Relaxed structures: Fm-3m Rb2Te(111) on P4/mbm KAlF4(001)

5 cells of Rb2Te(111) on 6 of KAlF4(001), with [1-21] along [100]; the film is strained by −0.4% and −4.2% in the plane and +2.0% along its normal. The learned potential PET-MAD placed the film on the substrate, for up to three pairs of terminations. DFT then relaxed up to 6 Å on each side of the interface, with the rest of the substrate held and the rest of the film rigid, and the same atoms of each slab alone.

The interface (36 Al, 144 F, 36 K, 40 Rb and 20 Te atoms), relaxed in r2SCAN+rVV10:
276
Lattice="-9.9631 0 0 -4.9816 -14.9447 0 0 0 50.4" pbc="T T F"
K -9.973 -12.46 6.919
K -4.992 -12.46 6.919
K -9.973 -7.479 6.919
K -4.992 -7.479 6.919
K -9.973 -2.497 6.919
K -4.992 -2.497 6.919
F -12.463 -12.444 7.574
F -7.482 -12.444 7.574
F -9.985 -9.971 7.574
F -5.003 -9.971 7.574
F -7.482 -7.462 7.574
F -2.5 -7.462 7.574
F -9.985 -4.989 7.574
F -5.003 -4.989 7.574
F -7.482 -2.481 7.574
F -2.5 -2.481 7.574
F -5.003 -0.007 7.574
F -0.022 -0.007 7.574
F -13.427 -13.981 9.343
F -8.446 -13.981 9.343
F -10.922 -13.402 9.344
F -5.94 -13.402 9.344
Al -12.464 -12.452 9.346
Al -7.483 -12.452 9.346
F -9.028 -11.508 9.346
F -4.047 -11.508 9.346
Al -9.974 -9.963 9.346
Al -4.992 -9.963 9.346
F -8.446 -8.999 9.343
F -3.464 -8.999 9.343
F -10.922 -8.421 9.344
F -5.94 -8.421 9.344
Al -7.483 -7.471 9.346
Al -2.501 -7.471 9.346
F -9.028 -6.527 9.346
F -4.047 -6.527 9.346
Al -9.974 -4.982 9.346
Al -4.992 -4.982 9.346
F -8.446 -4.018 9.343
F -3.464 -4.018 9.343
F -10.922 -3.439 9.344
F -5.94 -3.439 9.344
Al -7.483 -2.489 9.346
Al -2.501 -2.489 9.346
F -9.028 -1.545 9.346
F -4.047 -1.545 9.346
Al -4.992 0 9.346
Al -0.011 0 9.346
F -11.503 -10.923 9.366
F -6.522 -10.923 9.366
F -11.503 -5.942 9.366
F -6.522 -5.942 9.366
F -6.522 -0.96 9.366
F -1.54 -0.96 9.366
F -9.966 -14.937 11.117
F -4.985 -14.937 11.117
F -12.469 -12.461 11.117
F -7.487 -12.461 11.117
F -9.966 -9.956 11.117
F -4.985 -9.956 11.117
F -7.487 -7.48 11.117
F -2.506 -7.48 11.117
F -9.966 -4.974 11.117
F -4.985 -4.974 11.117
F -7.487 -2.498 11.117
F -2.506 -2.498 11.117
K -9.963 -12.454 12.428
K -4.982 -12.454 12.428
K -12.454 -9.963 12.428
K -7.472 -9.963 12.428
K -9.963 -7.472 12.428
K -4.982 -7.472 12.428
K -7.472 -4.982 12.428
K -2.491 -4.982 12.428
K -9.963 -2.491 12.428
K -4.982 -2.491 12.428
K -7.472 0 12.428
K -2.491 0 12.428
F -12.454 -12.454 13.722
F -7.472 -12.454 13.722
F -9.963 -9.963 13.722
F -4.982 -9.963 13.722
F -7.472 -7.472 13.722
F -2.491 -7.472 13.722
F -9.963 -4.982 13.722
F -4.982 -4.982 13.722
F -7.472 -2.491 13.722
F -2.491 -2.491 13.722
F -4.982 0 13.722
F 0 0 13.722
F -13.399 -14 15.49
F -8.417 -14 15.49
F -10.908 -13.399 15.49
F -5.926 -13.399 15.49
Al -12.454 -12.454 15.49
Al -7.472 -12.454 15.49
F -9.018 -11.509 15.49
F -4.037 -11.509 15.49
F -11.509 -10.908 15.49
F -6.527 -10.908 15.49
Al -9.963 -9.963 15.49
Al -4.982 -9.963 15.49
F -8.417 -9.018 15.49
F -3.436 -9.018 15.49
F -10.908 -8.417 15.49
F -5.926 -8.417 15.49
Al -7.472 -7.472 15.49
Al -2.491 -7.472 15.49
F -9.018 -6.527 15.49
F -4.037 -6.527 15.49
F -11.509 -5.926 15.49
F -6.527 -5.926 15.49
Al -9.963 -4.982 15.49
Al -4.982 -4.982 15.49
F -8.417 -4.037 15.49
F -3.436 -4.037 15.49
F -10.908 -3.436 15.49
F -5.926 -3.436 15.49
Al -7.472 -2.491 15.49
Al -2.491 -2.491 15.49
F -9.018 -1.546 15.49
F -4.037 -1.546 15.49
F -6.527 -0.945 15.49
F -1.546 -0.945 15.49
Al -4.982 0 15.49
Al 0 0 15.49
F -12.454 -12.454 17.258
F -7.472 -12.454 17.258
F -9.963 -9.963 17.258
F -4.982 -9.963 17.258
F -7.472 -7.472 17.258
F -2.491 -7.472 17.258
F -9.963 -4.982 17.258
F -4.982 -4.982 17.258
F -7.472 -2.491 17.258
F -2.491 -2.491 17.258
F -4.982 0 17.258
F 0 0 17.258
K -9.963 -12.454 18.552
K -4.982 -12.454 18.552
K -12.454 -9.963 18.552
K -7.472 -9.963 18.552
K -9.963 -7.472 18.552
K -4.982 -7.472 18.552
K -7.472 -4.982 18.552
K -2.491 -4.982 18.552
K -9.963 -2.491 18.552
K -4.982 -2.491 18.552
K -7.472 0 18.552
K -2.491 0 18.552
F -9.784 -10.116 19.835
F -2.671 -7.377 19.835
F -9.818 -5.039 19.804
F -12.625 -12.422 19.864
F -7.48 -12.33 19.902
F -4.928 -10.021 19.916
F -7.484 -7.387 19.883
F -4.904 -5.124 19.889
F -7.542 -2.364 19.867
F -2.605 -2.323 19.862
F -4.893 -0.152 19.86
F -9.874 -0.007 19.914
F -10.87 -8.404 21.234
F -10.871 -3.399 21.342
F -10.897 -13.377 21.364
F -5.906 -3.418 21.442
F -11.487 -10.873 21.496
F -11.464 -5.878 21.493
Al -9.938 -14.908 21.61
F -8.391 -13.968 21.553
F -5.909 -13.381 21.61
Al -12.416 -12.411 21.621
Al -9.954 -9.929 21.59
F -8.402 -8.984 21.619
F -5.92 -8.408 21.579
Al -12.385 -7.45 21.577
Al -7.451 -7.438 21.648
Al -4.931 -4.952 21.647
Al -9.929 -4.934 21.564
F -8.377 -3.998 21.602
F -3.397 -3.998 21.551
Al -7.431 -2.454 21.629
Al -2.453 -2.469 21.613
Al -14.909 -14.918 21.677
Al -7.46 -12.426 21.661
F -6.479 -10.902 21.748
Al -4.932 -9.919 21.678
F -3.393 -8.974 21.662
F -8.977 -6.463 21.717
F -6.468 -5.91 21.699
F -6.489 -0.911 21.663
F -1.505 -0.918 21.662
F -13.373 -13.96 21.757
F -8.98 -11.457 21.823
F -3.995 -11.468 21.797
F -8.976 -1.5 21.773
F -3.927 -6.459 21.877
F -3.964 -1.475 21.875
F -10.102 -9.778 23.346
F -12.033 -7.532 23.287
F -10.019 -4.817 23.334
F -10.017 -14.661 23.355
F -7.45 -12.552 23.441
F -12.236 -12.409 23.377
F -4.952 -9.857 23.446
F -7.474 -7.468 23.414
F -4.966 -4.737 23.401
F -2.256 -2.65 23.355
F -7.377 -2.513 23.394
F -5.015 -14.889 23.469
K -7.471 -9.891 24.074
K -2.506 -5.204 24.109
K -7.441 -4.989 24.059
K -2.657 -0.196 24.128
K -7.379 -0.04 24.285
Rb -4.984 -12.346 24.634
K -12.592 -9.624 24.591
Rb -9.972 -2.386 25.043
Rb -9.93 -12.43 25.108
Rb -9.659 -7.367 25.472
Rb -4.746 -3.997 26.195
Te -2.894 -7.066 27.102
Te -12.809 -13.153 27.217
Te -8.066 -10.272 27.276
Te -8.009 -4.357 27.309
Te -2.863 -1.248 27.264
Rb -6.253 -7.405 28.41
Rb -6.291 -13.195 28.504
Rb -6.342 -1.157 28.519
Rb -11.414 -10.131 28.582
Rb -11.272 -4.229 28.639
Rb -12.87 -13.194 30.939
Rb -7.889 -10.205 30.939
Rb -2.907 -7.216 30.939
Rb -7.889 -4.227 30.939
Rb -2.907 -1.238 30.939
Te -6.262 -13.194 32.224
Te -11.244 -10.205 32.224
Te -6.262 -7.216 32.224
Te -11.244 -4.227 32.224
Te -6.262 -1.238 32.224
Rb -9.614 -13.196 33.515
Rb -4.632 -10.207 33.515
Rb -9.614 -7.218 33.515
Rb -4.632 -4.229 33.515
Rb -9.614 -1.24 33.515
Rb -6.228 -13.194 35.939
Rb -11.21 -10.205 35.939
Rb -6.228 -7.216 35.939
Rb -11.21 -4.227 35.939
Rb -6.228 -1.238 35.939
Te -9.583 -13.194 37.224
Te -4.602 -10.205 37.224
Te -9.583 -7.216 37.224
Te -4.602 -4.227 37.224
Te -9.583 -1.238 37.224
Rb -12.935 -13.196 38.515
Rb -7.953 -10.207 38.515
Rb -2.972 -7.218 38.515
Rb -7.953 -4.229 38.515
Rb -2.972 -1.24 38.515
Rb -9.535 -13.188 40.912
Rb -4.553 -10.199 40.912
Rb -9.535 -7.21 40.912
Rb -4.553 -4.221 40.912
Rb -9.535 -1.232 40.912
Te -12.895 -13.189 42.242
Te -7.913 -10.2 42.242
Te -2.932 -7.212 42.242
Te -7.913 -4.222 42.242
Te -2.932 -1.234 42.242
Rb -6.281 -13.195 43.51
Rb -11.263 -10.206 43.51
Rb -6.281 -7.217 43.51
Rb -11.263 -4.228 43.51
Rb -6.281 -1.239 43.51

The strained slab of Fm-3m Rb2Te(111) alone (40 Rb and 20 Te atoms), relaxed in r2SCAN+rVV10:
60
Lattice="-9.9631 0 0 -4.9816 -14.9447 0 0 0 30.72" pbc="T T F"
Rb -9.56 -13.212 6.593
Rb -4.582 -10.228 6.574
Rb -9.558 -7.236 6.578
Rb -4.584 -4.238 6.559
Rb -9.562 -1.256 6.588
Te -12.91 -13.215 7.869
Te -7.929 -10.23 7.866
Te -2.947 -7.237 7.859
Te -7.929 -4.25 7.862
Te -2.95 -1.256 7.867
Rb -6.29 -13.218 9.199
Rb -11.275 -10.226 9.198
Rb -6.29 -7.236 9.197
Rb -11.284 -4.251 9.192
Rb -6.295 -1.261 9.204
Rb -12.836 -13.21 11.59
Rb -7.855 -10.222 11.59
Rb -2.873 -7.233 11.59
Rb -7.855 -4.244 11.59
Rb -2.873 -1.255 11.59
Te -6.228 -13.21 12.875
Te -11.21 -10.222 12.875
Te -6.228 -7.233 12.875
Te -11.21 -4.244 12.875
Te -6.228 -1.255 12.875
Rb -9.58 -13.213 14.166
Rb -4.598 -10.224 14.166
Rb -9.58 -7.235 14.166
Rb -4.598 -4.246 14.166
Rb -9.58 -1.257 14.166
Rb -6.194 -13.21 16.59
Rb -11.176 -10.222 16.59
Rb -6.194 -7.233 16.59
Rb -11.176 -4.244 16.59
Rb -6.194 -1.255 16.59
Te -9.549 -13.21 17.875
Te -4.568 -10.222 17.875
Te -9.549 -7.233 17.875
Te -4.568 -4.244 17.875
Te -9.549 -1.255 17.875
Rb -12.901 -13.213 19.166
Rb -7.919 -10.224 19.166
Rb -2.938 -7.235 19.166
Rb -7.92 -4.246 19.166
Rb -2.938 -1.257 19.166
Rb -9.501 -13.205 21.562
Rb -4.519 -10.216 21.562
Rb -9.501 -7.227 21.562
Rb -4.519 -4.238 21.562
Rb -9.501 -1.249 21.562
Te -12.861 -13.206 22.892
Te -7.879 -10.217 22.892
Te -2.898 -7.228 22.892
Te -7.879 -4.239 22.892
Te -2.898 -1.25 22.892
Rb -6.247 -13.211 24.161
Rb -11.229 -10.223 24.161
Rb -6.247 -7.234 24.161
Rb -11.229 -4.245 24.161
Rb -6.247 -1.256 24.161
